Relaxed surfaces of In7AlSb8 (F-43m)

Miller indices refer to the conventional cell with roughly a = 13.2 Å. A slab's termination, or an adsorbate's site, needn't be the most stable one. Unless it was free, the lattice is the bulk crystal's, which may come from another functional.

A (100) slab with In8Sb8 beyond the crystal's formula (1 Al, 15 In and 16 Sb atoms), relaxed in r2SCAN+rVV10:
32
Lattice="9.1546 0 0 0 9.1546 0 0 0 27.3063" pbc="T T F"
In 4.577 0 8.536
In 0 4.577 8.514
Sb 1.895 0 8.613
Sb 7.259 0 8.613
Sb 2.669 4.577 8.681
Sb 6.485 4.577 8.681
In 2.261 2.264 10.39
In 6.893 2.264 10.39
In 2.261 6.89 10.39
In 6.893 6.89 10.39
Sb 4.577 2.274 12.019
Sb 4.577 6.881 12.019
Sb 0 2.207 12.103
Sb 0 6.947 12.103
In 0 4.577 13.644
Al 0 0 13.653
In 4.577 0 13.663
In 4.577 4.577 13.653
Sb 2.207 0 15.203
Sb 6.947 0 15.203
Sb 2.274 4.577 15.287
Sb 6.881 4.577 15.287
In 2.264 2.261 16.916
In 6.89 2.261 16.916
In 2.264 6.893 16.916
In 6.89 6.893 16.916
Sb 4.577 2.669 18.626
Sb 4.577 6.485 18.626
Sb 0 1.895 18.694
Sb 0 7.259 18.694
In 4.577 0 18.793
In 0 4.577 18.77

A (100) slab (2 Al, 14 In and 16 Sb atoms), relaxed in r2SCAN+rVV10:
32
Lattice="9.1546 0 0 0 9.1546 0 0 0 27.2866" pbc="T T F"
Sb 8.78 2.283 8.561
In 2.31 2.372 8.564
In 6.844 6.783 8.564
Sb 0.375 6.871 8.561
Sb 4.983 2.418 8.818
Sb 4.172 6.737 8.818
In 0 0 10.317
In 0 4.577 10.315
In 4.577 0 10.416
Al 4.577 4.577 10.468
Sb 2.259 0.008 12.028
Sb 2.333 4.566 11.968
Sb 6.821 4.588 11.968
Sb 6.896 9.147 12.028
In 2.27 2.307 13.643
In 6.886 2.308 13.643
In 2.269 6.846 13.643
In 6.884 6.847 13.643
Sb 0.011 2.244 15.318
Sb 4.569 2.318 15.258
Sb 4.585 6.836 15.258
Sb 9.144 6.91 15.318
Al 0 0 16.818
In 4.577 0 16.871
In 0 4.577 16.972
In 4.577 4.577 16.97
Sb 6.995 0.405 18.469
Sb 2.16 8.749 18.469
In 2.205 2.267 18.723
Sb 6.861 4.203 18.726
Sb 2.294 4.952 18.726
In 6.949 6.887 18.723

A (100) slab with In10Sb12 beyond the crystal's formula (2 Al, 24 In and 28 Sb atoms), relaxed in r2SCAN+rVV10:
54
Lattice="12.9466 0 0 0 12.9466 0 0 0 27.3063" pbc="T T F"
In 3.237 9.71 8.284
Sb 5.315 0.96 8.584
Sb 1.158 5.513 8.584
Sb 12.09 7.572 8.556
Sb 5.118 7.818 8.565
Sb 1.356 11.602 8.565
Sb 7.33 11.848 8.556
In 3.187 6.607 10.323
In 0.139 9.653 10.305
In 6.335 9.767 10.305
In 3.286 12.813 10.323
In 10.289 6.973 10.619
In 9.13 12.447 10.619
In 6.046 2.67 10.668
In 0.427 3.804 10.668
Sb 1.541 1.511 11.928
Sb 4.933 4.962 11.928
Sb 7.983 8.027 11.91
Sb 11.437 11.393 11.91
Sb 8.192 1.664 12.134
Sb 11.228 4.809 12.134
Sb 1.697 8.176 12.139
Sb 4.777 11.243 12.139
In 3.237 3.237 13.398
In 9.71 9.71 13.416
Al 0 0.018 13.653
In 0 6.506 13.653
Al 6.473 6.455 13.653
In 6.473 12.914 13.653
In 9.71 3.237 13.909
In 3.237 9.71 13.89
Sb 4.755 1.664 15.173
Sb 1.719 4.809 15.173
Sb 11.25 8.176 15.168
Sb 8.17 11.243 15.168
Sb 11.406 1.511 15.378
Sb 8.014 4.962 15.378
Sb 4.964 8.027 15.396
Sb 1.509 11.393 15.396
In 6.9 2.67 16.639
In 12.52 3.804 16.639
In 2.657 6.973 16.687
In 3.816 12.447 16.687
In 9.76 6.607 16.984
In 12.808 9.653 17.002
In 6.612 9.767 17.002
In 9.66 12.813 16.984
Sb 7.632 0.96 18.722
Sb 11.788 5.513 18.722
Sb 7.829 7.818 18.741
Sb 11.591 11.602 18.741
Sb 0.857 7.572 18.751
Sb 5.617 11.848 18.751
In 9.71 9.71 19.023

A (100) slab with In4 beyond the crystal's formula (2 Al, 18 In and 16 Sb atoms), relaxed in r2SCAN+rVV10:
36
Lattice="9.1546 0 0 0 9.1546 0 0 0 27.2866" pbc="T T F"
In 2.458 2.216 6.464
In 2.416 8.447 7.479
In 6.874 1.503 8.133
In 6.853 7.822 8.082
Sb 0.233 6.765 8.544
Sb 0.331 2.241 8.698
Sb 4.413 6.69 8.792
Sb 4.353 2.362 8.908
In 0.098 4.547 10.323
In 0.147 9.04 10.355
Al 4.582 4.553 10.457
In 4.53 9.08 10.47
Sb 6.872 4.578 11.878
Sb 2.381 4.587 12.005
Sb 6.944 9.064 11.956
Sb 2.299 9.071 12.164
In 6.959 2.266 13.496
In 2.274 2.303 13.643
In 6.937 6.795 13.645
In 2.312 6.772 13.789
Sb 4.66 2.279 15.122
Sb 9.144 2.197 15.28
Sb 4.667 6.788 15.332
Sb 0.001 6.86 15.41
In 4.65 0.049 16.816
Al 0.025 9.151 16.83
In 4.69 4.43 16.933
In 0.03 4.479 16.964
Sb 2.214 0.226 18.38
Sb 7.041 0.165 18.493
Sb 2.335 4.246 18.589
Sb 6.967 4.345 18.741
In 3.072 6.858 19.152
In 5.908 6.88 19.203
In 5.285 2.162 19.808
In 2.363 2.121 20.825

A (100) slab with AlIn5Sb8 beyond the crystal's formula (2 Al, 12 In and 16 Sb atoms), relaxed in r2SCAN+rVV10:
30
Lattice="9.1546 0 0 0 9.1546 0 0 0 27.2866" pbc="T T F"
In 6.908 6.767 8.512
Sb 8.223 2.341 8.645
Sb 0.421 6.898 8.637
Sb 4.238 6.705 8.833
Sb 5.421 2.377 9.03
In 9.011 0.084 10.275
In 9.089 4.543 10.302
In 4.645 9.104 10.41
Al 4.71 4.583 10.493
Sb 2.227 0.096 11.879
Sb 2.36 4.479 11.853
Sb 6.877 0.053 12.144
Sb 6.859 4.583 12.104
In 2.247 6.86 13.441
In 2.285 2.292 13.643
In 6.841 6.89 13.643
In 6.872 2.331 13.846
Sb 4.524 6.854 15.142
Sb 9.149 6.873 15.183
Sb 0.098 2.217 15.434
Sb 4.481 2.35 15.408
Al 9.149 9.022 16.794
In 4.628 9.087 16.877
In 0.034 4.643 16.985
In 4.494 4.721 17.012
Sb 2.2 8.311 18.257
Sb 7.027 0.34 18.454
Sb 6.834 4.156 18.65
Sb 2.236 5.509 18.641
In 6.965 6.824 18.774

A (100) slab with In6Sb8 beyond the crystal's formula (1 Al, 13 In and 16 Sb atoms, net moment 1.9 μB), relaxed in r2SCAN+rVV10:
30
Lattice="9.1546 0 0 0 9.1546 0 0 0 27.3063" pbc="T T F"
In 4.577 0 8.338
Sb 1.904 0 8.543
Sb 7.251 0 8.543
Sb 3.181 4.577 8.966
Sb 5.974 4.577 8.966
In 2.385 2.169 10.384
In 6.77 2.169 10.384
In 2.385 6.985 10.384
In 6.77 6.985 10.384
Sb 0 2.164 11.958
Sb 0 6.99 11.958
Sb 4.577 2.173 12.174
Sb 4.577 6.981 12.174
In 0 4.577 13.395
Al 0 0 13.653
In 4.577 4.577 13.653
In 4.577 0 13.911
Sb 2.173 4.577 15.133
Sb 6.981 4.577 15.133
Sb 2.164 0 15.349
Sb 6.99 0 15.349
In 2.169 2.385 16.922
In 6.985 2.385 16.922
In 2.169 6.77 16.922
In 6.985 6.77 16.922
Sb 4.577 3.181 18.34
Sb 4.577 5.974 18.34
Sb 0 1.904 18.763
Sb 0 7.251 18.763
In 0 4.577 18.968

A (100) slab with In4Sb8 beyond the crystal's formula (4 Al, 32 In and 40 Sb atoms), relaxed in r2SCAN+rVV10:
76
Lattice="12.9466 0 0 0 12.9466 0 0 0 30.524" pbc="T T F"
Sb 2.21 1.176 7.041
Sb 5.287 4.269 7.006
Sb 7.183 2.094 7.122
Sb 4.395 12.237 7.164
In 3.21 3.273 8.795
Al 6.134 0.375 9.017
In 9.048 2.893 9.008
In 3.562 10.345 9.012
In 0.507 0.355 9.058
In 6.071 5.947 9.055
Sb 7.972 11.479 9.888
Sb 12.133 7.282 10.136
Sb 11.256 1.627 10.281
Sb 4.798 8.134 10.3
Sb 1.335 5.118 10.439
Sb 8.168 4.985 10.618
Sb 1.456 11.197 10.615
Sb 4.695 1.809 10.737
In 6.616 9.846 11.754
In 9.584 12.791 11.819
In 12.908 3.206 12.026
In 10.055 6.588 12.022
In 3.195 6.508 12.067
In 12.839 9.299 12.075
In 3.179 12.874 12.16
In 6.528 3.315 12.25
Sb 8.057 8.089 13.505
Sb 4.932 11.232 13.598
Sb 11.355 11.299 13.554
Sb 1.48 1.495 13.725
Sb 8.168 1.525 13.662
Sb 11.298 4.742 13.705
Sb 4.905 5.018 13.782
Sb 1.7 8.085 13.827
In 9.607 9.767 15.149
In 3.253 3.166 15.175
In 9.694 3.166 15.349
In 0 6.363 15.262
Al 6.473 6.64 15.262
Al 0 12.794 15.262
In 6.473 12.895 15.262
In 3.339 9.767 15.375
Sb 8.042 5.018 16.742
Sb 11.246 8.085 16.697
Sb 11.467 1.495 16.799
Sb 1.648 4.742 16.819
Sb 4.779 1.525 16.862
Sb 8.015 11.232 16.926
Sb 4.889 8.089 17.019
Sb 1.591 11.299 16.97
In 6.419 3.315 18.274
In 0.107 9.299 18.449
In 9.767 12.874 18.364
In 0.039 3.206 18.498
In 9.752 6.508 18.457
In 2.891 6.588 18.502
In 3.363 12.791 18.705
In 6.33 9.846 18.77
Sb 8.251 1.809 19.787
Sb 4.778 4.985 19.906
Sb 11.491 11.197 19.909
Sb 11.612 5.118 20.085
Sb 1.691 1.627 20.243
Sb 8.149 8.134 20.224
Sb 0.813 7.282 20.388
Sb 4.975 11.479 20.636
Al 6.813 0.375 21.507
In 12.439 0.355 21.466
In 3.899 2.893 21.516
In 6.875 5.947 21.469
In 9.385 10.345 21.512
In 9.736 3.273 21.729
Sb 5.764 2.094 23.402
Sb 8.551 12.237 23.36
Sb 10.737 1.176 23.483
Sb 7.66 4.269 23.518

A (100) slab with In14Sb16 beyond the crystal's formula (2 Al, 28 In and 32 Sb atoms, net moment 1.5 μB), relaxed in r2SCAN+rVV10:
62
Lattice="12.9466 0 0 0 12.9466 0 0 0 27.3063" pbc="T T F"
In 9.71 3.237 8.373
In 3.237 9.71 8.371
Sb 11.597 1.337 8.572
Sb 7.823 5.136 8.572
Sb 5.136 7.823 8.574
Sb 1.337 11.597 8.574
Sb 5.467 1.001 8.848
Sb 1.007 5.472 8.848
Sb 11.898 7.528 8.755
Sb 7.522 11.892 8.755
In 9.71 9.71 9.629
In 6.565 3.21 10.345
In 12.854 3.263 10.345
In 3.217 6.564 10.348
In 3.256 12.856 10.348
In 9.673 0.135 10.37
In 9.747 6.338 10.37
In 0.133 9.68 10.375
In 6.34 9.74 10.375
Sb 1.545 1.549 11.957
Sb 4.929 4.924 11.957
Sb 8.003 7.999 11.984
Sb 11.417 11.421 11.984
Sb 8.149 1.698 12.147
Sb 11.271 4.775 12.147
Sb 1.689 8.139 12.147
Sb 4.785 11.281 12.147
In 3.237 3.237 13.44
In 9.71 9.71 13.465
In 6.473 0.01 13.653
Al 0 0.059 13.653
Al 6.473 6.414 13.653
In 0 6.463 13.653
In 3.237 9.71 13.841
In 9.71 3.237 13.867
Sb 4.798 1.698 15.16
Sb 1.675 4.775 15.16
Sb 11.258 8.139 15.16
Sb 8.162 11.281 15.16
Sb 11.402 1.549 15.349
Sb 8.018 4.924 15.349
Sb 4.943 7.999 15.323
Sb 1.53 11.421 15.323
In 3.273 0.135 16.937
In 3.2 6.338 16.937
In 6.607 9.74 16.931
In 12.813 9.68 16.931
In 6.381 3.21 16.961
In 0.092 3.263 16.961
In 9.729 6.564 16.958
In 9.691 12.856 16.958
In 3.237 9.71 17.677
Sb 7.48 1.001 18.458
Sb 11.94 5.472 18.458
Sb 1.048 7.528 18.551
Sb 5.425 11.892 18.551
Sb 1.35 1.337 18.735
Sb 5.124 5.136 18.735
Sb 7.81 7.823 18.732
Sb 11.61 11.597 18.732
In 3.237 3.237 18.933
In 9.71 9.71 18.935

A (100) slab with In18Sb16 beyond the crystal's formula (2 Al, 32 In and 32 Sb atoms), relaxed in r2SCAN+rVV10:
66
Lattice="12.9466 0 0 0 12.9466 0 0 0 27.3063" pbc="T T F"
In 0 0 6.336
In 3.258 3.258 8.464
In 9.689 9.689 8.464
Sb 7.652 5.294 8.615
Sb 5.294 7.652 8.615
Sb 5.138 1.364 8.655
Sb 1.364 5.138 8.655
Sb 11.582 7.809 8.655
Sb 7.809 11.582 8.655
Sb 11.666 1.28 8.79
In 9.648 3.298 8.805
In 3.298 9.648 8.805
Sb 1.28 11.666 8.79
In 3.221 0.111 10.421
In 0.111 3.221 10.421
In 6.427 3.347 10.365
In 3.347 6.427 10.365
In 9.599 6.519 10.365
In 6.519 9.599 10.365
In 12.836 9.726 10.421
In 9.726 12.836 10.421
Sb 8.075 1.632 11.937
Sb 11.315 4.872 11.937
Sb 1.632 8.075 11.937
Sb 4.872 11.315 11.937
Sb 1.597 1.597 12.185
Sb 4.887 4.887 12.168
Sb 8.06 8.06 12.168
Sb 11.349 11.349 12.185
In 9.702 3.245 13.545
In 3.245 9.702 13.545
Al 0 0 13.653
In 6.473 0 13.653
In 0 6.473 13.653
Al 6.473 6.473 13.653
In 3.245 3.245 13.761
In 9.702 9.702 13.761
Sb 11.349 1.597 15.121
Sb 8.06 4.887 15.139
Sb 4.887 8.06 15.139
Sb 1.597 11.349 15.121
Sb 4.872 1.632 15.369
Sb 1.632 4.872 15.369
Sb 11.315 8.075 15.369
Sb 8.075 11.315 15.369
In 9.726 0.111 16.885
In 12.836 3.221 16.885
In 6.519 3.347 16.941
In 9.599 6.427 16.941
In 3.347 6.519 16.941
In 6.427 9.599 16.941
In 0.111 9.726 16.885
In 3.221 12.836 16.885
Sb 1.28 1.28 18.517
In 3.298 3.298 18.501
In 9.648 9.648 18.501
Sb 11.666 11.666 18.517
Sb 7.809 1.364 18.651
Sb 11.582 5.138 18.651
Sb 5.294 5.294 18.691
Sb 7.652 7.652 18.691
Sb 1.364 7.809 18.651
Sb 5.138 11.582 18.651
In 9.689 3.258 18.843
In 3.258 9.689 18.843
In 0 0 20.97

A (100) slab with In18Sb16 beyond the crystal's formula (2 Al, 32 In and 32 Sb atoms), relaxed in r2SCAN+rVV10:
66
Lattice="12.9466 0 0 0 12.9466 0 0 0 27.3063" pbc="T T F"
In 0 0 6.333
In 3.247 3.247 8.459
In 9.7 9.7 8.459
Sb 5.141 1.357 8.648
Sb 1.357 5.141 8.648
Sb 7.686 5.26 8.603
Sb 5.26 7.686 8.603
Sb 11.589 7.805 8.648
Sb 7.805 11.589 8.648
In 9.655 3.292 8.701
In 3.292 9.655 8.701
Sb 11.642 1.304 8.777
Sb 1.304 11.642 8.777
In 3.239 0.095 10.418
In 0.095 3.239 10.418
In 6.439 3.325 10.36
In 3.325 6.439 10.36
In 9.622 6.507 10.36
In 6.507 9.622 10.36
In 12.852 9.708 10.418
In 9.708 12.852 10.418
Sb 8.079 1.636 11.963
Sb 11.311 4.867 11.963
Sb 1.636 8.079 11.963
Sb 4.867 11.311 11.963
Sb 4.895 4.895 12.142
Sb 8.051 8.051 12.142
Sb 1.589 1.589 12.159
Sb 11.358 11.358 12.159
In 9.702 3.244 13.583
In 3.244 9.702 13.583
Al 0 0 13.653
In 6.473 0 13.653
In 3.244 3.244 13.724
In 0 6.473 13.653
Al 6.473 6.473 13.653
In 9.702 9.702 13.724
Sb 11.358 1.589 15.147
Sb 1.589 11.358 15.147
Sb 8.051 4.895 15.164
Sb 4.895 8.051 15.164
Sb 4.867 1.636 15.344
Sb 1.636 4.867 15.344
Sb 11.311 8.079 15.344
Sb 8.079 11.311 15.344
In 9.708 0.095 16.888
In 12.852 3.239 16.888
In 6.507 3.325 16.946
In 9.622 6.439 16.946
In 3.325 6.507 16.946
In 6.439 9.622 16.946
In 0.095 9.708 16.888
In 3.239 12.852 16.888
Sb 1.304 1.304 18.529
Sb 11.642 11.642 18.529
In 3.292 3.292 18.605
In 9.655 9.655 18.605
Sb 7.805 1.357 18.659
Sb 11.589 5.141 18.659
Sb 5.26 5.26 18.704
Sb 7.686 7.686 18.704
Sb 1.357 7.805 18.659
Sb 5.141 11.589 18.659
In 9.7 3.247 18.847
In 3.247 9.7 18.847
In 0 0 20.973

A (100) slab with In20Sb18 beyond the crystal's formula (2 Al, 34 In and 34 Sb atoms, net moment 1.9 μB), relaxed in r2SCAN+rVV10:
70
Lattice="12.9466 0 0 0 12.9466 0 0 0 30.524" pbc="T T F"
Sb 11.061 11.656 7.256
In 9.096 0.629 8.396
In 1.351 8.308 8.766
In 12.624 12.71 9.33
In 10.078 10.139 9.39
In 6.494 6.578 10.148
In 3.266 3.35 10.208
Sb 8.413 4.673 10.151
Sb 4.564 8.485 10.203
Sb 1.863 11.228 10.2
Sb 5.165 1.443 10.259
Sb 11.186 1.966 10.281
Sb 1.359 5.263 10.33
Sb 11.541 8.004 10.383
Sb 7.908 11.56 10.419
In 3.228 0.077 11.952
In 9.768 0.142 12.009
In 6.564 3.35 11.955
In 9.68 6.526 11.983
In 3.254 6.657 12.043
In 0.039 9.911 11.986
In 12.882 3.42 12.065
In 6.346 9.808 12.062
Sb 1.531 1.656 13.62
Sb 4.963 5.03 13.642
Sb 8.13 1.752 13.665
Sb 11.274 4.997 13.736
Sb 8.01 8.129 13.651
Sb 1.628 8.276 13.668
Sb 4.798 11.465 13.708
Sb 11.426 11.54 13.687
In 3.238 3.334 15.147
In 9.72 9.837 15.154
Al 0 0.142 15.262
In 6.473 0.14 15.262
In 0 6.649 15.262
Al 6.473 6.592 15.262
In 9.709 3.334 15.377
In 3.227 9.837 15.37
Sb 1.673 4.997 16.788
Sb 1.52 11.54 16.837
Sb 8.149 11.465 16.816
Sb 11.415 1.656 16.904
Sb 4.816 1.752 16.859
Sb 7.984 5.03 16.882
Sb 4.937 8.129 16.873
Sb 11.318 8.276 16.856
In 3.178 0.142 18.515
In 0.064 3.42 18.459
In 3.267 6.526 18.541
In 9.693 6.657 18.481
In 6.601 9.808 18.462
In 12.907 9.911 18.538
In 9.719 0.077 18.572
In 6.383 3.35 18.569
Sb 1.406 8.004 20.141
Sb 5.039 11.56 20.105
Sb 1.761 1.966 20.243
Sb 11.588 5.263 20.194
Sb 7.782 1.443 20.265
In 9.68 3.35 20.316
Sb 8.383 8.485 20.321
Sb 11.083 11.228 20.324
Sb 4.533 4.673 20.373
In 6.452 6.578 20.376
In 2.868 10.139 21.134
In 0.322 12.71 21.194
In 11.596 8.308 21.758
In 3.85 0.629 22.128
Sb 1.885 11.656 23.268

A (100) slab with In22Sb18 beyond the crystal's formula (2 Al, 36 In and 34 Sb atoms), relaxed in r2SCAN+rVV10:
72
Lattice="12.9466 0 0 0 12.9466 0 0 0 33.7598" pbc="T T F"
Sb 10.912 11.631 8.845
In 9.942 3.423 9.601
In 8.915 0.607 9.912
In 1.441 8.257 10.368
In 12.584 12.594 10.841
In 10.135 9.992 10.961
In 6.44 6.491 11.698
In 3.284 3.228 11.806
Sb 4.543 8.413 11.83
Sb 1.817 11.144 11.807
Sb 5.171 1.307 11.852
Sb 1.389 5.155 11.921
Sb 7.926 11.404 11.92
Sb 11.268 1.857 11.962
Sb 8.348 4.59 11.974
Sb 11.599 7.868 11.975
In 9.727 0.005 13.563
In 6.458 3.173 13.647
In 9.745 6.498 13.644
In 0.029 9.804 13.599
In 3.215 12.917 13.555
In 0.008 3.329 13.691
In 3.241 6.557 13.663
In 6.372 9.751 13.652
Sb 1.551 1.544 15.26
Sb 8.127 1.61 15.271
Sb 4.926 4.933 15.293
Sb 11.305 4.886 15.341
Sb 7.994 8.048 15.265
Sb 1.624 8.183 15.29
Sb 4.791 11.359 15.307
Sb 11.407 11.446 15.283
In 3.229 3.218 16.81
In 9.717 9.74 16.773
Al 0 0.025 16.88
In 6.473 0.008 16.88
In 9.718 3.218 16.949
In 0 6.547 16.88
Al 6.473 6.492 16.88
In 3.229 9.74 16.987
Sb 1.642 4.886 18.419
Sb 11.396 1.544 18.5
Sb 4.82 1.61 18.489
Sb 8.02 4.933 18.467
Sb 4.952 8.048 18.495
Sb 11.323 8.183 18.469
Sb 1.54 11.446 18.477
Sb 8.156 11.359 18.453
In 6.489 3.173 20.113
In 12.938 3.329 20.069
In 3.202 6.498 20.116
In 9.705 6.557 20.097
In 6.574 9.751 20.108
In 3.22 0.005 20.196
In 12.917 9.804 20.161
In 9.732 12.917 20.205
Sb 1.678 1.857 21.798
Sb 4.598 4.59 21.786
Sb 11.558 5.155 21.839
Sb 1.347 7.868 21.784
Sb 5.02 11.404 21.839
Sb 7.776 1.307 21.908
Sb 8.404 8.413 21.93
In 9.662 3.228 21.953
Sb 11.129 11.144 21.953
In 6.507 6.491 22.062
In 2.811 9.992 22.799
In 0.362 12.594 22.919
In 11.506 8.257 23.392
In 4.031 0.607 23.848
In 3.004 3.423 24.159
Sb 2.034 11.631 24.915

A (100) slab with In24Sb18 beyond the crystal's formula (2 Al, 38 In and 34 Sb atoms), relaxed in r2SCAN+rVV10:
74
Lattice="12.9466 0 0 0 12.9466 0 0 0 33.7598" pbc="T T F"
Sb 11.138 11.157 8.895
In 12.353 8.129 9.099
In 8.531 12.664 9.306
In 2.047 8.795 10.557
In 8.543 2.388 10.692
In 12.452 12.631 10.891
In 5.619 5.839 11.129
In 10.049 10.016 11.249
In 3.697 3.745 11.357
Sb 1.377 5.191 11.82
Sb 4.686 8.386 11.812
Sb 5.193 1.476 11.88
Sb 11.207 1.945 11.924
Sb 8.19 4.995 11.875
Sb 1.792 11.429 11.903
Sb 11.661 7.957 12.136
Sb 7.911 11.574 12.074
In 3.312 0.212 13.599
In 0.063 3.432 13.596
In 6.504 3.371 13.623
In 3.166 6.633 13.566
In 6.335 9.796 13.647
In 9.748 0.182 13.658
In 9.749 6.55 13.691
In 0.089 9.964 13.684
Sb 1.541 1.682 15.251
Sb 8.106 1.779 15.311
Sb 11.329 4.916 15.319
Sb 4.908 5.087 15.251
Sb 7.986 8.132 15.252
Sb 1.645 8.249 15.305
Sb 4.795 11.455 15.3
Sb 11.396 11.556 15.337
In 3.238 3.361 16.761
In 9.686 9.822 16.779
In 6.473 0.108 16.88
Al 0 0.171 16.88
In 0 6.605 16.88
Al 6.473 6.581 16.88
In 9.708 3.361 16.999
In 3.26 9.822 16.981
Sb 4.84 1.779 18.449
Sb 1.617 4.916 18.441
Sb 1.551 11.556 18.423
Sb 11.405 1.682 18.508
Sb 8.038 5.087 18.508
Sb 4.961 8.132 18.508
Sb 11.302 8.249 18.455
Sb 8.151 11.455 18.46
In 3.199 0.182 20.101
In 6.442 3.371 20.137
In 3.198 6.55 20.069
In 6.612 9.796 20.113
In 12.857 9.964 20.076
In 9.635 0.212 20.161
In 12.884 3.432 20.164
In 9.781 6.633 20.194
Sb 1.286 7.957 21.624
Sb 5.035 11.574 21.686
Sb 1.739 1.945 21.836
Sb 7.754 1.476 21.88
Sb 4.757 4.995 21.885
Sb 11.57 5.191 21.94
Sb 8.261 8.386 21.948
Sb 11.155 11.429 21.857
In 9.249 3.745 22.403
In 2.898 10.016 22.511
In 7.327 5.839 22.631
In 0.495 12.631 22.869
In 4.404 2.388 23.068
In 10.9 8.795 23.203
In 4.415 12.664 24.454
In 0.594 8.129 24.661
Sb 1.809 11.157 24.865

A (100) slab with In24Sb18 beyond the crystal's formula (2 Al, 38 In and 34 Sb atoms, net moment 1.9 μB), relaxed in r2SCAN+rVV10:
74
Lattice="12.9466 0 0 0 12.9466 0 0 0 33.7598" pbc="T T F"
Sb 11.08 11.221 8.902
In 12.317 8.163 9.076
In 8.49 12.688 9.364
In 2.039 8.782 10.545
In 8.687 2.423 10.657
In 12.46 12.633 10.896
In 5.593 5.803 11.103
In 10.036 10.026 11.264
In 3.658 3.716 11.373
Sb 1.37 5.206 11.823
Sb 4.694 8.371 11.791
Sb 5.171 1.459 11.869
Sb 8.18 4.979 11.86
Sb 1.792 11.414 11.902
Sb 11.254 1.94 11.978
Sb 11.655 7.961 12.119
Sb 7.907 11.586 12.101
In 3.305 0.205 13.598
In 6.498 3.345 13.602
In 0.085 3.46 13.63
In 3.174 6.637 13.561
In 6.32 9.783 13.645
In 9.754 0.188 13.682
In 9.747 6.539 13.672
In 0.085 9.959 13.681
Sb 4.919 5.083 15.237
Sb 7.985 8.122 15.242
Sb 1.548 1.679 15.259
Sb 8.098 1.781 15.314
Sb 11.32 4.927 15.332
Sb 1.648 8.25 15.299
Sb 4.79 11.447 15.302
Sb 11.4 11.55 15.34
In 3.251 3.364 16.755
In 9.685 9.813 16.772
In 6.473 0.096 16.88
Al 0 0.17 16.88
In 0 6.615 16.88
Al 6.473 6.575 16.88
In 9.696 3.364 17.004
In 3.261 9.813 16.987
Sb 4.849 1.781 18.445
Sb 1.627 4.927 18.428
Sb 1.546 11.55 18.419
Sb 11.398 1.679 18.501
Sb 8.027 5.083 18.523
Sb 4.961 8.122 18.518
Sb 11.299 8.25 18.461
Sb 8.157 11.447 18.458
In 3.193 0.188 20.078
In 12.862 3.46 20.13
In 3.199 6.539 20.088
In 6.626 9.783 20.115
In 12.862 9.959 20.079
In 9.642 0.205 20.162
In 6.449 3.345 20.158
In 9.773 6.637 20.199
Sb 1.291 7.961 21.641
Sb 5.04 11.586 21.659
Sb 1.692 1.94 21.782
Sb 7.776 1.459 21.89
Sb 4.767 4.979 21.9
Sb 11.577 5.206 21.937
Sb 11.154 11.414 21.858
Sb 8.253 8.371 21.969
In 9.288 3.716 22.387
In 2.911 10.026 22.496
In 7.353 5.803 22.656
In 0.486 12.633 22.864
In 4.259 2.423 23.103
In 10.907 8.782 23.215
In 4.456 12.688 24.396
In 0.629 8.163 24.684
Sb 1.866 11.221 24.858

A (110) slab with O added as an adsorbate (2 Al, 14 In, 1 O and 16 Sb atoms), relaxed in r2SCAN+rVV10 with the first 16 atoms held:
33
Lattice="9.1546 0 0 0 12.9466 0 0 0 21.2837" pbc="T T F"
Sb 0 1.281 5.723
Sb 4.577 7.769 5.73
Sb 0 7.837 5.772
Sb 4.577 1.191 5.882
In 2.319 9.199 6.541
In 6.835 9.199 6.541
In 2.283 2.647 6.572
In 6.872 2.647 6.572
Al 4.577 0 8.286
Sb 2.288 4.855 8.286
Sb 6.867 4.855 8.286
In 0 6.483 8.286
In 4.577 6.473 8.286
Sb 2.366 11.383 8.286
Sb 6.788 11.383 8.286
In 0 12.937 8.286
Sb 4.477 1.551 10.472
Sb 0.129 8.199 10.521
Sb 9.042 1.633 10.575
In 2.189 3.257 10.641
Sb 4.648 8.067 10.627
In 6.713 3.284 10.681
In 2.427 9.828 10.666
In 6.926 9.783 10.692
Al 0.196 6.287 12.296
In 4.329 5.892 12.363
In 4.567 12.441 12.366
In 9.145 12.451 12.376
O 7.775 6.084 12.865
Sb 1.998 4.601 13.146
Sb 2.281 11.073 13.224
Sb 6.859 11.072 13.227
Sb 6.606 4.534 13.252

A (110) slab with S added as an adsorbate (2 Al, 14 In, 1 S and 16 Sb atoms), relaxed in r2SCAN+rVV10 with the first 16 atoms held:
33
Lattice="9.1546 0 0 0 12.9466 0 0 0 21.2837" pbc="T T F"
Sb 0 1.281 5.723
Sb 4.577 7.769 5.73
Sb 0 7.837 5.772
Sb 4.577 1.191 5.882
In 2.319 9.199 6.541
In 6.835 9.199 6.541
In 2.283 2.647 6.572
In 6.872 2.647 6.572
Al 4.577 0 8.286
Sb 2.288 4.855 8.286
Sb 6.867 4.855 8.286
In 0 6.483 8.286
In 4.577 6.473 8.286
Sb 2.366 11.383 8.286
Sb 6.788 11.383 8.286
In 0 12.937 8.286
Sb 4.553 1.593 10.481
Sb 0.065 8.154 10.538
Sb 9.086 1.619 10.581
In 2.226 3.243 10.633
Sb 4.609 8.031 10.646
In 6.82 3.345 10.691
In 2.382 9.794 10.665
In 6.885 9.772 10.699
In 4.179 5.816 12.333
Al 0.038 6.356 12.443
In 9.145 12.43 12.38
In 4.576 12.456 12.354
Sb 1.821 4.57 13.131
Sb 2.294 11.067 13.209
Sb 6.85 11.066 13.231
Sb 6.399 4.385 13.336
S 7.42 6.611 13.694

A (110) slab with S added as an adsorbate (2 Al, 14 In, 1 S and 16 Sb atoms), relaxed in r2SCAN+rVV10 with the first 16 atoms held:
33
Lattice="9.1546 0 0 0 12.9466 0 0 0 21.2837" pbc="T T F"
Sb 2.18 4.633 5.71
Sb 6.975 4.633 5.71
Sb 2.287 10.995 5.652
Sb 6.867 10.995 5.652
In 4.577 5.928 6.44
In 0 12.393 6.445
Al 0 5.923 6.537
In 4.577 12.382 6.46
Sb 0 8.037 8.131
Sb 0 1.619 8.209
In 2.296 3.237 8.202
In 6.859 3.237 8.202
Sb 4.577 8.092 8.208
In 2.282 9.71 8.216
In 6.873 9.71 8.216
Sb 4.577 1.563 8.286
Sb 6.871 11.408 10.449
Sb 6.817 4.823 10.515
Sb 2.261 4.901 10.483
Sb 2.345 11.458 10.484
Al 4.626 12.898 10.47
In 4.569 6.547 10.615
In 9.091 6.526 10.567
In 0.008 0.178 10.661
In 2.322 9.283 12.245
In 6.84 9.279 12.257
S 5.294 0.602 12.529
In 2.202 3.048 12.563
In 6.843 2.96 12.629
Sb 0.004 7.913 13.047
Sb 4.578 7.878 13.129
Sb 9.152 1.42 13.214
Sb 4.498 2.397 14.122
